Relaxed crystal structures

C2H4O2SeS (Pc), relaxed in r2SCAN+rVV10:
{"group": "Pc", "cell": {"a": 5.527, "b": 5.365, "c": 8.649, "beta": 117.67}, "sites": [["C", "2a", 0, 0.0566, 0], ["C", "2a", 0.4075, 0.3272, 0.2051], ["H", "2a", 0.4895, 0.5018, 0.1858], ["H", "2a", 0.527, 0.2472, 0.3342], ["H", "2a", 0.8511, 0.074, 0.8632], ["H", "2a", 0.9851, 0.1179, 0.5592], ["O", "2a", 0.3351, 0.2349, 0.8851], ["O", "2a", 0.5107, 0.112, 0.5957], ["Se", "2a", 0.0165, 0.3511, 0.1428], ["S", "2a", 0.3401, 0.1077, 0.0342]]}

CH4O2Se (P-1), relaxed in r2SCAN+rVV10:
{"group": "P-1", "cell": {"a": 5.951, "b": 4.734, "c": 7.102, "alpha": 88.57, "beta": 55.3, "gamma": 84.73}, "sites": [["Se", "2i", 0.0833, 1.0141, 0.1967], ["O", "2i", 0.2592, 0.1317, 0.9276], ["O", "2i", 0.2596, 0.1522, 0.3053], ["C", "2i", 0.7804, 0.3066, 0.3553], ["H", "2i", 0.4474, 0.041, 0.2202], ["H", "2i", 0.7895, 0.4397, 0.2241], ["H", "2i", 0.8089, 0.4242, 0.4689], ["H", "2i", 0.5906, 0.205, 0.4518]]}

CH4O2Se (P-1), relaxed in PBE+D3:
{"group": "P-1", "cell": {"a": 6.038, "b": 4.823, "c": 7.169, "alpha": 88.43, "beta": 55.84, "gamma": 83.96}, "sites": [["Se", "2i", 0.0856, 0.0209, 0.1944], ["O", "2i", 0.2591, 0.131, 0.9252], ["O", "2i", 0.2633, 0.1525, 0.3033], ["C", "2i", 0.789, 0.3165, 0.3499], ["H", "2i", 0.4495, 0.0398, 0.218], ["H", "2i", 0.7981, 0.4503, 0.2203], ["H", "2i", 0.8167, 0.4296, 0.4643], ["H", "2i", 0.6024, 0.2182, 0.4427]]}

H2SeO3 (P-1), relaxed in r2SCAN+rVV10:
{"group": "P-1", "cell": {"a": 5.195, "b": 4.87, "c": 6.186, "alpha": 68.5, "beta": 78.84, "gamma": 70.29}, "sites": [["Se", "2i", 0.2117, 0.0368, 0.203], ["O", "2i", 0.2229, 0.186, 0.9134], ["O", "2i", 0.3568, 0.2677, 0.2762], ["O", "2i", 0.881, 0.2356, 0.2872], ["H", "2i", 0.5583, 0.1862, 0.2618], ["H", "2i", 0.8472, 0.469, 0.2038]]}

C2H4O3Se (P-1), relaxed in r2SCAN+rVV10:
{"group": "P-1", "cell": {"a": 4.609, "b": 4.955, "c": 9.405, "alpha": 91.85, "beta": 92.9, "gamma": 73.98}, "sites": [["Se", "2i", 0.8263, 0.9371, 0.1405], ["O", "2i", 0.1754, 0.95, 0.1329], ["O", "2i", 0.786, 0.9101, 0.3312], ["O", "2i", 0.6302, 0.3055, 0.1511], ["C", "2i", 0.7044, 0.1887, 0.3935], ["C", "2i", 0.4919, 0.372, 0.2859], ["H", "2i", 0.9069, 0.2602, 0.4164], ["H", "2i", 0.5971, 0.1771, 0.4931], ["H", "2i", 0.2717, 0.328, 0.2795], ["H", "2i", 0.4653, 0.595, 0.3053]]}

C3H4OSe (P-1), relaxed in r2SCAN+rVV10:
{"group": "P-1", "cell": {"a": 5.541, "b": 10.306, "c": 3.973, "alpha": 71.86, "beta": 94.5, "gamma": 86.78}, "sites": [["Se", "2i", 0.8149, 0.3836, 0.3142], ["O", "2i", -0.0051, 0.1536, 0.2068], ["C", "2i", 0.8046, 0.0991, 0.1819], ["C", "2i", 0.5726, 0.1594, 0.2222], ["C", "2i", 0.5519, 0.2809, 0.2848], ["H", "2i", 0.8086, 0.0003, 0.1281], ["H", "2i", 0.4098, 0.1076, 0.2021], ["H", "2i", 0.3765, 0.3254, 0.3157], ["H", "2i", 0.6582, 0.4967, 0.3626]]}

C3H4SeS (P-1), relaxed in r2SCAN+rVV10:
{"group": "P-1", "cell": {"a": 6.383, "b": 9.945, "c": 4.003, "alpha": 72.54, "beta": 94.91, "gamma": 92.26}, "sites": [["Se", "2i", 0.7899, 0.424, 0.2772], ["S", "2i", 0.0384, 0.2045, 0.1309], ["C", "2i", 0.8167, 0.1115, 0.1621], ["C", "2i", 0.6212, 0.1594, 0.219], ["C", "2i", 0.5882, 0.2849, 0.2772], ["H", "2i", 0.8194, 0.0054, 0.1369], ["H", "2i", 0.4848, 0.0901, 0.2229], ["H", "2i", 0.4324, 0.3089, 0.3295], ["H", "2i", 0.6329, 0.5123, 0.3726]]}

C3H4SeS (P-1), relaxed in PBE+D3:
{"group": "P-1", "cell": {"a": 6.36, "b": 9.979, "c": 4.013, "alpha": 72.77, "beta": 93.57, "gamma": 91.55}, "sites": [["Se", "2i", 0.7887, 0.4213, 0.284], ["S", "2i", 0.0377, 0.2073, 0.1195], ["C", "2i", 0.8172, 0.1121, 0.1565], ["C", "2i", 0.62, 0.1587, 0.2203], ["C", "2i", 0.5857, 0.2836, 0.2842], ["H", "2i", 0.8235, 0.0062, 0.1288], ["H", "2i", 0.4834, 0.0896, 0.2259], ["H", "2i", 0.4287, 0.3079, 0.3426], ["H", "2i", 0.627, 0.5069, 0.3954]]}

CH4O3Se (P-1), relaxed in r2SCAN+rVV10:
{"group": "P-1", "cell": {"a": 6.035, "b": 4.634, "c": 7.356, "alpha": 90.27, "beta": 99.38, "gamma": 72.61}, "sites": [["Se", "2i", 0.2624, 0.7528, 0.1188], ["O", "2i", 0.2166, 0.0742, 0.0031], ["O", "2i", 0.5734, 0.6421, 0.1856], ["O", "2i", 0.1886, 0.8673, 0.3376], ["C", "2i", 0.1995, 0.1617, 0.3919], ["H", "2i", 0.6361, 0.7811, 0.1202], ["H", "2i", 0.1799, 0.1712, 0.5364], ["H", "2i", 0.3689, 0.1923, 0.3782], ["H", "2i", 0.0548, 0.3382, 0.3114]]}

C3H4Se2 (P-1), relaxed in r2SCAN+rVV10:
{"group": "P-1", "cell": {"a": 6.477, "b": 10.2, "c": 3.999, "alpha": 72.06, "beta": 93.1, "gamma": 93.23}, "sites": [["Se", "2i", 0.7846, 0.4258, 0.2693], ["Se", "2i", 0.0361, 0.2077, 0.1042], ["C", "2i", 0.7908, 0.1138, 0.1672], ["C", "2i", 0.6062, 0.1644, 0.2377], ["C", "2i", 0.5813, 0.2886, 0.2913], ["H", "2i", 0.786, 0.0096, 0.1476], ["H", "2i", 0.4672, 0.0979, 0.2564], ["H", "2i", 0.4299, 0.3123, 0.355], ["H", "2i", 0.6335, 0.5112, 0.3753]]}

C3H4O2Se (P-1), relaxed in r2SCAN+rVV10:
{"group": "P-1", "cell": {"a": 5.5, "b": 10.547, "c": 4.479, "alpha": 74.96, "beta": 103.41, "gamma": 81.86}, "sites": [["Se", "2i", 0.8622, 0.3816, 0.2057], ["O", "2i", 0.9353, 0.1454, 0.0597], ["O", "2i", 0.763, -0.0341, 0.2053], ["C", "2i", 0.778, 0.0915, 0.1775], ["C", "2i", 0.6008, 0.1642, 0.3009], ["C", "2i", 0.618, 0.287, 0.3256], ["H", "2i", 0.887, 0.9239, 1.1043], ["H", "2i", 0.4553, 0.1169, 0.3815], ["H", "2i", 0.4874, 0.3384, 0.4251], ["H", "2i", 0.7653, 0.4957, 0.3111]]}

C3H4O2Se (P-1), relaxed in r2SCAN+rVV10:
{"group": "P-1", "cell": {"a": 4.765, "b": 8.288, "c": 6.938, "alpha": 98.57, "beta": 55.65, "gamma": 94.49}, "sites": [["Se", "2i", 0.1794, 0.1909, 0.8641], ["C", "2i", 0.892, 0.1625, 0.2027], ["C", "2i", 0.0371, 0.995, 0.7471], ["C", "2i", 0.9564, 0.3101, 0.3279], ["O", "2i", 0.1005, 0.3009, 0.4275], ["O", "2i", 0.8405, 0.4452, 0.3207], ["H", "2i", 0.872, 0.541, 0.4145], ["H", "2i", 0.63, 0.1709, 0.2539], ["H", "2i", 0.7699, 0.0091, 0.8141], ["H", "2i", 0.1864, 0.9997, 0.5572]]}

C3H4O2Se (P-1), relaxed in r2SCAN+rVV10:
{"group": "P-1", "cell": {"a": 6.18, "b": 8.632, "c": 4.34, "alpha": 75.05, "beta": 86.21, "gamma": 89.24}, "sites": [["Se", "2i", 0.539, 0.3121, 0.2526], ["C", "2i", 0.7891, 0.4159, 0.3742], ["C", "2i", 0.738, 0.1321, 0.2771], ["C", "2i", -0.0383, 0.2054, 0.1988], ["O", "2i", -0.0192, 0.3511, 0.2543], ["O", "2i", 0.1175, 0.1442, 0.096], ["H", "2i", 0.7852, 0.5442, 1.264], ["H", "2i", 0.7889, 0.3913, 0.6339], ["H", "2i", 0.705, 0.063, 1.1085], ["H", "2i", 0.7331, 0.0515, 0.5174]]}
